Relaxed structures from a DFT study of these cases:
- an N dangling bond (backed by three Ga) with O in place of the N near the interface of Al2SiO5 on GaN(0001)
- an N dangling bond (backed by three Ga) near the interface of Al2SiO5 on GaN(0001)

They can include metastable forms and reference structures, such as a clean host or a free molecule. Learned potentials proposed many of the starting structures, and made any amorphous part.

A periodic cell (Al30Ga75H3N74O77Si15), relaxed in r2SCAN:
274
Lattice="11.4785 0 0 -0.4415 11.47 0 0.5053 -0.5656 23.5528" pbc="T T T"
N 7.236 8.611 0.043
N 1.009 10.156 0.034
N 0.487 1.659 0.057
N 2.702 3.946 0.088
N 8.078 5.553 0.079
N 10.287 7.851 0.066
N 9.379 10.876 0.077
O 3.589 0.935 0.178
Ga 8.451 0.727 0.5
Ga 5.375 1.499 0.504
Ga 7.571 3.732 0.549
Ga 3.64 7.544 0.538
Ga 10.693 3.001 0.647
Ga 4.509 4.52 0.581
Ga 1.423 5.292 0.63
Ga 9.88 6.006 0.612
Ga 6.699 6.829 0.624
Ga 5.848 9.837 0.566
Ga 2.821 10.568 0.596
Ga 2.243 2.193 0.707
Ga 0.592 8.34 0.654
Ga 8.937 9.083 0.723
Ga -0.332 11.381 0.719
N 8.472 0.688 2.482
N 5.404 1.45 2.487
N 7.6 3.742 2.516
N 3.62 7.564 2.533
N 5.848 9.882 2.532
N 2.289 2.196 2.628
N 10.692 2.978 2.593
N 4.512 4.5 2.553
N 1.431 5.296 2.582
N 9.829 6.039 2.57
N 6.726 6.811 2.582
N 0.565 8.336 2.587
N 8.949 9.101 2.639
N 2.758 10.615 2.56
N -0.344 11.379 2.636
Ga 6.717 0.188 3.174
Ga 3.647 0.926 3.189
Ga 8.912 2.469 3.174
Ga 5.836 3.232 3.167
Ga 2.753 4 3.202
Ga 11.146 4.767 3.215
Ga 8.049 5.527 3.182
Ga 4.949 6.29 3.172
Ga 1.887 7.064 3.232
Ga 10.277 7.817 3.231
Ga 7.158 8.594 3.207
Ga 4.082 9.341 3.182
Ga 1.006 10.116 3.241
Ga 9.352 10.898 3.226
Ga 0.527 1.7 3.258
N 6.723 0.183 5.136
N 8.926 2.464 5.132
N 5.836 3.232 5.126
N 8.051 5.525 5.141
N 4.949 6.291 5.132
N 4.074 9.351 5.146
N 3.633 0.931 5.154
N 0.539 1.695 5.202
N 2.746 3.991 5.159
N 11.146 4.759 5.161
N 1.871 7.063 5.179
N 10.271 7.83 5.178
N 7.159 8.594 5.159
N 0.99 10.122 5.188
N 9.367 10.891 5.172
Ga 11.575 -0.091 5.835
Ga 8.485 0.691 5.796
Ga 5.393 1.456 5.779
Ga 2.314 2.208 5.812
Ga 10.688 2.978 5.791
Ga 7.6 3.738 5.768
Ga 4.513 4.512 5.775
Ga 1.434 5.272 5.798
Ga 9.82 6.037 5.778
Ga 6.711 6.8 5.769
Ga 3.646 7.568 5.798
Ga 0.559 8.342 5.83
Ga 8.928 9.099 5.797
Ga 5.832 9.867 5.791
Ga 2.758 10.62 5.821
N 8.498 0.687 7.746
N 5.382 1.462 7.728
N 10.697 2.977 7.742
N 7.602 3.733 7.722
N 4.504 4.512 7.728
N 1.436 5.275 7.746
N 9.832 6.038 7.722
N 6.705 6.797 7.72
N 3.646 7.563 7.744
N 5.827 9.869 7.745
N 11.567 -0.097 7.8
N 2.306 2.203 7.784
N 0.569 8.357 7.784
N 8.932 9.093 7.751
N 2.749 10.614 7.787
Ga 6.717 0.197 8.346
Ga 8.052 5.534 8.311
Ga 3.641 0.921 8.413
Ga 0.523 1.696 8.397
Ga 8.936 2.474 8.377
Ga 5.822 3.248 8.364
Ga 2.753 4.005 8.395
Ga 11.153 4.76 8.362
Ga 4.945 6.281 8.403
Ga 1.891 7.057 8.394
Ga 10.275 7.824 8.367
Ga 7.155 8.58 8.364
Ga 4.071 9.327 8.429
Ga 9.349 10.866 8.429
Ga 0.992 10.137 8.476
N 8.073 5.548 10.238
N 6.711 0.226 10.269
N 8.947 2.49 10.339
N 5.813 3.265 10.311
N 11.167 4.754 10.314
N 1.897 7.053 10.328
N 10.306 7.812 10.305
N 7.144 8.568 10.304
N 3.638 0.913 10.384
N 0.502 1.691 10.362
N 2.741 4.004 10.365
N 4.938 6.259 10.363
N 4.07 9.297 10.382
N 9.308 10.855 10.41
N 0.979 10.169 10.493
Ga 5.403 1.465 10.938
Ga 2.287 2.203 10.889
Ga 7.597 3.794 10.854
Ga 9.83 6.039 10.858
Ga 6.717 6.778 10.893
Ga 0.581 8.32 10.95
Ga 5.844 9.883 10.899
Ga 8.438 0.712 10.966
Ga 10.698 3.005 10.981
Ga 4.5 4.507 11.049
Ga 1.433 5.299 10.965
Ga 8.909 9.016 11.012
Ga 11.486 -0.066 11.053
Ga 3.64 7.523 11.118
Ga 2.816 10.589 11.12
H 9.018 8.653 12.492
O 6.012 10.349 12.608
O 7.569 3.832 12.703
O 9.791 5.676 12.706
O 6.838 6.409 12.68
O 8.347 1.085 12.836
O 5.453 1.816 12.799
O 2.232 2.091 12.751
O 0.956 8.179 12.761
O 11.086 0.372 12.908
O 11.098 3.157 12.889
O 4.16 4.162 12.919
O 1.185 5.453 12.868
O 3.568 7.078 12.898
O 3.305 10.427 12.886
Al 7.109 2.262 13.41
Al 0.614 1.777 13.518
Al 11.138 4.832 13.493
Al 8.188 5.431 13.508
Al 3.865 2.239 13.606
Al 2.152 6.657 13.797
Al 9.503 0.182 13.889
O 8.136 10.093 14.019
Si 6.448 10.081 14.099
Si 0.548 8.823 14.189
Al 6.349 7.046 14.286
O 1.328 10.21 14.443
Si 2.871 10.792 14.38
Si 4.277 4.763 14.452
O 10.49 8.89 14.482
O 3.461 0.891 14.645
O 8.125 7.037 14.622
O 5.935 8.653 14.628
O 8.751 4.477 14.88
O 5.561 5.599 14.85
Al 8.832 8.635 14.858
O 7.107 2.404 15.081
O 4.087 3.25 15.14
O 2.95 5.514 15.105
O 1.154 7.543 15.087
O 6.47 -0.276 15.159
O 0.785 1.729 15.192
O 11.191 5.245 15.27
O 9.727 0.753 15.47
O 3.548 10.273 15.843
Si 9.759 4.755 16.034
Al 0.096 6.753 16.437
O 8.624 9.235 16.431
Al 5.607 -0.37 16.649
Al 1.06 0.824 16.574
Si 6.67 2.444 16.576
O 5.303 1.525 16.843
Al 3.623 2.404 16.755
O 10.105 3.366 16.857
O 0.755 10.577 16.879
Al 9.492 1.376 17.012
O 1.773 3.515 16.971
Al 2.78 5.05 16.971
O 9.691 6.111 16.961
O 6.604 3.899 17.216
O 2.685 0.979 17.301
O 1.462 6.184 17.423
O 11.15 8.148 17.402
Al 2.65 10.637 17.392
O 7.773 1.612 17.523
Al 11.715 3.244 17.706
O 3.891 6.611 17.693
O 6.71 6.789 17.731
O 4.007 3.889 17.755
Si 8.14 9.708 17.841
O 6.527 10.137 17.759
O 11.309 1.392 17.885
Si 0.382 9.422 17.974
O 9.358 -0.271 18.242
Al 8.43 6.741 18.233
O 2.018 9.056 18.198
O 4.204 10.809 18.212
Si 5.32 6.903 18.522
Al 2.411 7.327 18.452
Al 5.563 4.086 18.595
O 8.433 8.451 18.836
O 11.315 4.108 19.161
Al 5.434 10.069 19.216
O 11.226 10.187 19.21
Al 10.747 0.151 19.258
O 8.823 5.313 19.277
O 4.96 8.307 19.275
Al 7.545 1.725 19.381
O 9.167 2.542 19.441
O 6.218 2.828 19.635
O 5.387 5.589 19.552
Si 9.758 4.09 19.663
O 7.08 0.085 19.961
O 2.066 6.944 20.052
O 10.684 0.901 20.909
O 5.349 10.018 21.074
O 1.732 -0.38 21.273
O 7.669 1.971 21.345
O 1.415 2.567 21.302
O 10.119 3.809 21.292
O 2.324 4.725 21.327
O 9.387 7.316 21.302
O 6.357 7.499 21.345
O 4.619 2.671 21.396
O 2.925 9.023 21.354
O 8.035 9.874 21.355
Al 9.439 2.137 21.541
Si 6.249 2.944 21.503
O 6.725 4.484 21.506
Al 5.68 5.872 21.502
O 0.264 6.017 21.469
Si 2.431 6.353 21.498
O 4.061 6.676 21.504
Al 4.61 8.437 21.52
O 0.239 8.645 21.459
Si 6.739 10.812 21.477
Al 0.46 4.232 21.57
Al 7.929 8.152 21.692
Al 0.843 0.986 21.751
Al 3.049 3.196 21.791
Si 1.527 9.597 21.806
Si 10.873 7.316 21.859
H 8.543 5 22.611
H 9.889 10.234 22.611
N 7.153 -0.336 23.257
N 9.47 1.93 23.435
N 6.305 2.687 23.416
N 2.318 6.524 23.372
N 11.696 4.166 23.515
N 5.476 5.721 23.529
N 4.627 8.757 23.491

A periodic cell (Al30Ga75H3N74O77Si15, charge +2), relaxed in r2SCAN:
274
Lattice="11.4785 0 0 -0.4415 11.47 0 0.5053 -0.5656 23.5528" pbc="T T T"
N 7.272 8.594 0.003
N 1.051 10.162 0.032
N 0.513 1.665 0.057
N 2.725 3.947 0.109
N 8.098 5.546 0.061
N 10.33 7.849 0.059
N 9.416 10.876 0.069
O 3.615 0.937 0.196
N 4.978 6.281 0.341
Ga 8.497 0.737 0.491
Ga 5.406 1.478 0.505
Ga 7.593 3.72 0.544
Ga 9.909 6.007 0.62
Ga 6.78 6.845 0.643
Ga 3.616 7.597 0.565
Ga 5.917 9.85 0.57
Ga 2.842 10.594 0.63
Ga 2.261 2.188 0.722
Ga 10.721 3.004 0.652
Ga 4.499 4.457 0.676
Ga 1.455 5.299 0.655
Ga 0.62 8.354 0.669
Ga 8.971 9.086 0.704
Ga -0.301 11.386 0.717
N 8.501 0.693 2.474
N 5.431 1.443 2.491
N 7.623 3.744 2.516
N 5.885 9.882 2.53
N 2.31 2.195 2.641
N 10.717 2.983 2.595
N 4.526 4.49 2.628
N 1.455 5.299 2.6
N 9.85 6.042 2.57
N 6.758 6.816 2.607
N 3.646 7.575 2.564
N 0.589 8.34 2.596
N 8.973 9.102 2.623
N 2.784 10.616 2.579
N -0.317 11.378 2.633
Ga 6.751 0.192 3.178
Ga 3.673 0.931 3.205
Ga 8.938 2.47 3.177
Ga 5.872 3.215 3.188
Ga 2.753 3.991 3.24
Ga 11.164 4.768 3.225
Ga 8.08 5.517 3.196
Ga 4.976 6.293 3.201
Ga 10.296 7.821 3.235
Ga 7.193 8.608 3.221
Ga 4.119 9.361 3.2
Ga 9.378 10.901 3.223
Ga 0.546 1.698 3.266
Ga 1.897 7.065 3.252
Ga 1.027 10.12 3.256
N 6.742 0.181 5.136
N 8.943 2.466 5.131
N 5.855 3.23 5.14
N 3.651 0.932 5.164
N 0.554 1.696 5.205
N 2.758 3.991 5.183
N 11.161 4.764 5.167
N 8.066 5.529 5.151
N 4.968 6.296 5.15
N 1.89 7.067 5.191
N 10.287 7.832 5.18
N 7.179 8.596 5.166
N 4.096 9.354 5.155
N 1.008 10.123 5.196
N 9.384 10.891 5.169
Ga 11.589 -0.088 5.84
Ga 8.503 0.692 5.799
Ga 5.411 1.451 5.79
Ga 2.326 2.204 5.827
Ga 10.703 2.979 5.797
Ga 7.62 3.737 5.779
Ga 4.53 4.511 5.788
Ga 1.445 5.276 5.813
Ga 9.837 6.043 5.788
Ga 6.729 6.805 5.786
Ga 3.661 7.573 5.815
Ga 0.571 8.348 5.84
Ga 8.947 9.104 5.805
Ga 5.852 9.871 5.803
Ga 2.772 10.623 5.833
N 8.508 0.688 7.745
N 5.396 1.459 7.734
N 10.707 2.977 7.743
N 7.613 3.735 7.727
N 4.514 4.513 7.734
N 9.841 6.041 7.729
N 6.716 6.802 7.733
N 11.579 -0.098 7.8
N 2.316 2.201 7.788
N 1.445 5.279 7.754
N 3.654 7.567 7.754
N 0.576 8.357 7.79
N 8.942 9.093 7.757
N 5.84 9.867 7.754
N 2.76 10.614 7.793
Ga 8.062 5.533 8.322
Ga 6.731 0.197 8.359
Ga 3.653 0.922 8.42
Ga 0.533 1.695 8.403
Ga 8.947 2.473 8.383
Ga 5.833 3.246 8.369
Ga 2.762 4.003 8.399
Ga 11.161 4.758 8.368
Ga 4.953 6.282 8.412
Ga 1.898 7.06 8.407
Ga 10.283 7.825 8.378
Ga 7.168 8.584 8.38
Ga 4.082 9.329 8.444
Ga 9.361 10.871 8.428
Ga 1.002 10.137 8.486
N 8.074 5.546 10.243
N 6.718 0.223 10.281
N 8.95 2.488 10.339
N 5.817 3.262 10.309
N 11.168 4.753 10.312
N 1.897 7.058 10.335
N 10.31 7.81 10.319
N 7.152 8.571 10.325
N 3.643 0.916 10.384
N 0.505 1.688 10.362
N 2.741 4.004 10.361
N 4.939 6.263 10.364
N 4.076 9.302 10.394
N 9.313 10.857 10.399
N 0.983 10.166 10.497
Ga 5.406 1.465 10.945
Ga 2.288 2.204 10.889
Ga 7.597 3.79 10.859
Ga 9.831 6.033 10.866
Ga 6.717 6.776 10.902
Ga 5.845 9.887 10.925
Ga 8.447 0.714 10.973
Ga 10.7 3.002 10.98
Ga 4.501 4.507 11.04
Ga 1.434 5.299 10.963
Ga 0.585 8.323 10.97
Ga 8.917 9.03 11.01
Ga 11.487 -0.069 11.055
Ga 3.64 7.526 11.126
Ga 2.815 10.598 11.122
H 9.072 8.72 12.504
O 5.986 10.345 12.64
O 7.56 3.819 12.703
O 9.78 5.664 12.705
O 6.82 6.397 12.683
O 8.349 1.067 12.841
O 5.454 1.808 12.804
O 2.229 2.074 12.75
O 1.165 5.465 12.849
O 0.928 8.183 12.79
O 11.071 0.355 12.901
O 11.097 3.147 12.881
O 4.154 4.158 12.891
O 3.546 7.089 12.9
O 3.285 10.477 12.892
Al 7.114 2.25 13.416
Al 0.603 1.76 13.503
Al 11.135 4.823 13.481
Al 8.175 5.427 13.502
Al 3.863 2.241 13.593
Al 2.111 6.684 13.781
Al 9.497 0.157 13.899
O 8.11 10.07 14.043
Si 6.421 10.06 14.131
Si 0.517 8.838 14.219
Al 6.337 7.035 14.292
Si 4.246 4.773 14.418
O 1.301 10.232 14.443
Si 2.84 10.819 14.385
O 10.461 8.918 14.533
O 8.116 7.035 14.611
O 5.903 8.633 14.649
O 3.453 0.919 14.679
O 5.518 5.607 14.849
O 8.694 4.47 14.881
Al 8.805 8.626 14.903
O 2.892 5.494 15.045
O 7.133 2.327 15.094
O 4.074 3.261 15.114
O 1.117 7.55 15.11
O 6.459 -0.311 15.212
O 0.737 1.67 15.175
O 11.167 5.219 15.255
O 9.707 0.689 15.499
O 3.508 10.275 15.838
Si 9.732 4.726 16.008
Al 11.536 6.733 16.449
O 8.528 9.169 16.488
Al 0.975 0.759 16.56
Si 6.647 2.413 16.57
Al 5.532 -0.339 16.656
Al 3.528 2.36 16.672
O 5.262 1.519 16.844
O 10.063 3.329 16.817
O 1.724 3.472 16.856
Al 2.71 5.007 16.875
O 9.681 6.085 16.938
O 0.683 10.516 16.882
Al 9.447 1.348 17.027
O 6.539 3.886 17.164
O 2.612 0.936 17.274
O 1.437 6.152 17.413
Al 2.574 10.607 17.372
O 3.865 6.578 17.472
O 6.743 6.817 17.542
O 11.094 8.097 17.467
O 7.746 1.652 17.588
Al 11.684 3.218 17.635
O 3.906 3.843 17.716
O 11.274 1.377 17.881
Si 8.111 9.704 17.903
O 6.512 10.191 17.887
Si 0.336 9.381 18.009
O 9.359 -0.295 18.239
Al 8.438 6.759 18.168
Si 5.305 6.892 18.219
O 1.982 9.018 18.189
O 4.131 10.78 18.202
Al 2.441 7.296 18.383
Al 5.46 4.023 18.495
O 8.382 8.425 18.894
O 11.327 4.182 19.039
O 4.883 8.193 19.091
Al 5.289 9.892 19.132
O 11.209 10.177 19.243
Al 10.729 0.149 19.272
O 8.801 5.351 19.28
O 5.372 5.612 19.312
Al 7.569 1.922 19.448
O 9.224 2.612 19.445
Si 9.813 4.164 19.627
O 6.172 2.962 19.686
O 2.245 6.918 20.013
O 7.391 0.356 20.224
O 10.698 0.943 20.908
O 5.472 10.009 20.932
Al 5.613 6.028 21.01
O 1.749 -0.359 21.274
O 1.441 2.585 21.32
O 10.229 3.895 21.254
O 2.434 4.711 21.345
O 9.48 7.253 21.293
O 6.394 7.545 21.263
O 2.998 9.097 21.337
O 7.727 2.458 21.398
O 0.322 8.64 21.444
O 8.126 9.832 21.37
Al 9.479 2.234 21.521
O 4.612 2.452 21.45
O 0.461 6.063 21.487
Si 2.436 6.343 21.501
Si 6.856 10.802 21.458
Si 6.16 3.005 21.582
Al 0.542 4.236 21.604
O 4.11 6.717 21.596
Al 8.01 8.115 21.627
Al 4.641 8.514 21.623
Al 0.85 1.002 21.746
O 6.233 4.63 21.721
Al 3.096 3.153 21.809
Si 1.579 9.629 21.803
Si 10.961 7.321 21.861
H 8.599 5.019 22.593
H 9.918 10.242 22.601
N 7.197 -0.347 23.242
N 9.503 1.945 23.422
N 2.355 6.535 23.398
N 6.3 2.693 23.474
N 11.732 4.18 23.527
N 4.673 8.792 23.521

A periodic cell (Al30Ga75H3N74O77Si15, charge +1, net moment 1 μB), relaxed in r2SCAN:
274
Lattice="11.4785 0 0 -0.4415 11.47 0 0.5053 -0.5656 23.5528" pbc="T T T"
N 7.267 8.591 -0.002
N 1.046 10.158 0.032
N 0.507 1.66 0.054
N 2.72 3.941 0.103
N 8.095 5.54 0.053
N 10.324 7.844 0.056
N 9.411 10.872 0.067
O 3.609 0.932 0.192
N 4.969 6.284 0.354
Ga 8.49 0.731 0.492
Ga 5.401 1.474 0.506
Ga 7.585 3.717 0.545
Ga 9.903 6.001 0.62
Ga 3.603 7.601 0.586
Ga 5.911 9.843 0.576
Ga 2.837 10.591 0.635
Ga 2.256 2.185 0.722
Ga 10.715 3 0.653
Ga 4.495 4.444 0.676
Ga 1.453 5.294 0.655
Ga 6.785 6.842 0.65
Ga 0.614 8.347 0.67
Ga 8.965 9.082 0.706
Ga -0.306 11.382 0.719
N 8.494 0.688 2.472
N 5.425 1.439 2.489
N 7.616 3.741 2.513
N 5.878 9.876 2.531
N 2.304 2.193 2.639
N 10.711 2.979 2.593
N 4.52 4.483 2.618
N 1.451 5.297 2.597
N 9.845 6.038 2.567
N 6.757 6.812 2.598
N 3.632 7.577 2.563
N 0.582 8.337 2.595
N 8.967 9.098 2.622
N 2.778 10.614 2.58
N -0.324 11.376 2.633
Ga 6.743 0.186 3.181
Ga 3.667 0.929 3.208
Ga 8.93 2.467 3.178
Ga 5.863 3.215 3.191
Ga 2.754 3.991 3.241
Ga 11.16 4.766 3.225
Ga 8.071 5.516 3.199
Ga 4.969 6.29 3.194
Ga 10.291 7.818 3.237
Ga 7.185 8.597 3.226
Ga 4.11 9.352 3.208
Ga 9.371 10.896 3.225
Ga 0.54 1.696 3.268
Ga 1.895 7.065 3.258
Ga 1.021 10.116 3.258
N 6.737 0.179 5.137
N 8.938 2.462 5.131
N 5.851 3.226 5.139
N 8.062 5.522 5.149
N 4.962 6.293 5.144
N 3.646 0.931 5.164
N 0.548 1.692 5.205
N 2.751 3.988 5.183
N 11.156 4.76 5.165
N 1.882 7.064 5.193
N 10.281 7.829 5.179
N 7.174 8.594 5.167
N 4.091 9.354 5.159
N 1.002 10.121 5.196
N 9.378 10.888 5.169
Ga 11.584 -0.092 5.842
Ga 8.497 0.688 5.801
Ga 5.407 1.449 5.791
Ga 2.322 2.203 5.827
Ga 10.698 2.977 5.797
Ga 7.614 3.734 5.78
Ga 4.525 4.509 5.784
Ga 1.44 5.274 5.815
Ga 9.83 6.038 5.788
Ga 6.724 6.8 5.783
Ga 3.657 7.57 5.813
Ga 0.566 8.343 5.842
Ga 8.94 9.099 5.808
Ga 5.848 9.867 5.808
Ga 2.769 10.62 5.835
N 8.502 0.686 7.747
N 5.39 1.457 7.734
N 10.701 2.976 7.743
N 7.609 3.732 7.727
N 4.509 4.512 7.732
N 9.836 6.039 7.726
N 6.711 6.8 7.729
N 11.572 -0.099 7.802
N 2.31 2.2 7.789
N 1.439 5.278 7.755
N 3.649 7.566 7.754
N 0.571 8.358 7.79
N 8.936 9.092 7.757
N 5.834 9.867 7.757
N 2.753 10.613 7.796
Ga 8.056 5.533 8.317
Ga 6.724 0.194 8.36
Ga 3.647 0.921 8.418
Ga 0.526 1.694 8.401
Ga 8.941 2.471 8.381
Ga 5.828 3.245 8.365
Ga 2.756 4.003 8.394
Ga 11.154 4.758 8.365
Ga 4.949 6.282 8.406
Ga 1.893 7.062 8.403
Ga 10.278 7.823 8.377
Ga 7.162 8.581 8.38
Ga 4.077 9.329 8.443
Ga 9.353 10.866 8.432
Ga 0.994 10.136 8.484
N 8.068 5.546 10.242
N 6.713 0.222 10.283
N 8.945 2.487 10.34
N 5.812 3.261 10.308
N 11.162 4.752 10.311
N 1.892 7.06 10.335
N 10.305 7.81 10.314
N 7.145 8.57 10.321
N 3.638 0.917 10.383
N 0.5 1.687 10.364
N 2.736 4.003 10.358
N 4.934 6.263 10.361
N 4.07 9.304 10.396
N 9.307 10.855 10.404
N 0.976 10.166 10.499
Ga 5.402 1.464 10.941
Ga 2.284 2.204 10.885
Ga 7.593 3.79 10.853
Ga 9.826 6.036 10.857
Ga 6.712 6.777 10.894
Ga 5.844 9.884 10.923
Ga 8.442 0.711 10.971
Ga 10.695 3.002 10.974
Ga 4.498 4.507 11.029
Ga 1.429 5.3 10.953
Ga 0.577 8.321 10.965
Ga 8.913 9.021 11.02
Ga 11.48 -0.07 11.052
Ga 3.637 7.526 11.119
Ga 2.811 10.599 11.117
H 9.053 8.7 12.507
O 5.975 10.342 12.64
O 2.226 2.074 12.75
O 7.554 3.822 12.7
O 9.774 5.664 12.702
O 6.813 6.399 12.68
O 8.342 1.071 12.841
O 5.448 1.81 12.804
O 1.161 5.47 12.844
O 0.925 8.188 12.792
O 11.065 0.356 12.903
O 11.093 3.149 12.881
O 4.149 4.162 12.885
O 3.543 7.095 12.899
O 3.275 10.505 12.893
Al 7.107 2.253 13.41
Al 0.598 1.761 13.5
Al 11.132 4.826 13.47
Al 8.169 5.43 13.494
Al 3.859 2.247 13.587
Al 2.103 6.693 13.771
Al 9.489 0.162 13.9
O 8.103 10.081 14.049
Si 6.418 10.065 14.128
Si 0.514 8.845 14.22
Al 6.334 7.041 14.285
Si 4.239 4.782 14.409
O 1.297 10.239 14.447
Si 2.834 10.834 14.387
O 10.461 8.924 14.543
O 8.113 7.039 14.607
O 3.45 0.934 14.694
O 5.903 8.637 14.654
O 5.508 5.617 14.846
O 8.679 4.476 14.881
Al 8.799 8.633 14.89
O 2.883 5.497 15.037
O 7.127 2.328 15.089
O 4.072 3.27 15.107
O 1.114 7.555 15.111
O 6.448 -0.308 15.21
O 0.741 1.665 15.171
O 11.16 5.222 15.247
O 9.703 0.695 15.5
O 3.501 10.281 15.839
Si 9.726 4.728 16
Al 11.533 6.734 16.444
O 8.53 9.164 16.484
Al 0.966 0.753 16.554
Si 6.64 2.41 16.565
Al 5.527 -0.342 16.655
Al 3.522 2.35 16.651
O 5.254 1.516 16.839
O 10.057 3.33 16.806
O 1.714 3.472 16.842
Al 2.704 5.002 16.865
O 9.679 6.085 16.934
O 0.678 10.511 16.884
Al 9.439 1.351 17.025
O 6.528 3.883 17.157
O 2.602 0.934 17.276
O 1.432 6.148 17.406
Al 2.57 10.607 17.374
O 3.859 6.573 17.462
O 6.741 6.811 17.535
O 11.093 8.091 17.474
O 7.736 1.646 17.582
Al 11.677 3.215 17.623
O 3.895 3.833 17.706
O 11.268 1.375 17.876
Si 8.108 9.699 17.896
O 6.507 10.184 17.88
Si 0.333 9.377 18.012
O 9.352 -0.299 18.238
Al 8.435 6.755 18.163
Si 5.301 6.885 18.207
O 1.98 9.015 18.19
O 4.128 10.778 18.203
Al 2.437 7.289 18.381
Al 5.448 4.01 18.488
O 8.378 8.421 18.887
O 11.321 4.177 19.027
O 4.879 8.188 19.074
Al 5.288 9.886 19.13
O 11.204 10.178 19.242
Al 10.722 0.149 19.268
O 8.799 5.343 19.273
O 5.365 5.604 19.298
Al 7.562 1.914 19.448
O 9.221 2.603 19.425
Si 9.809 4.153 19.617
O 6.161 2.947 19.672
O 2.24 6.908 20.009
O 7.373 0.343 20.215
O 10.694 0.939 20.905
O 5.464 9.996 20.931
Al 5.616 6.016 20.996
O 10.226 3.884 21.243
O 1.746 -0.367 21.273
O 1.437 2.579 21.315
O 2.427 4.706 21.341
O 9.473 7.253 21.289
O 6.391 7.536 21.253
O 2.991 9.084 21.337
O 4.606 2.449 21.442
O 7.725 2.451 21.379
O 0.317 8.634 21.442
O 8.118 9.826 21.363
Al 9.475 2.228 21.524
O 0.446 6.055 21.48
Si 2.442 6.339 21.498
Si 6.846 10.795 21.456
Si 6.156 3.005 21.578
Al 0.537 4.233 21.605
O 4.114 6.705 21.593
Al 8.003 8.111 21.631
Al 4.637 8.502 21.63
Al 0.847 0.997 21.746
O 6.228 4.622 21.71
Al 3.092 3.149 21.806
Si 1.575 9.621 21.805
Si 10.954 7.314 21.859
H 8.595 5.012 22.586
H 9.914 10.236 22.6
N 7.19 -0.353 23.238
N 9.496 1.94 23.42
N 2.349 6.532 23.39
N 6.297 2.683 23.462
N 11.728 4.175 23.524
N 4.667 8.789 23.52
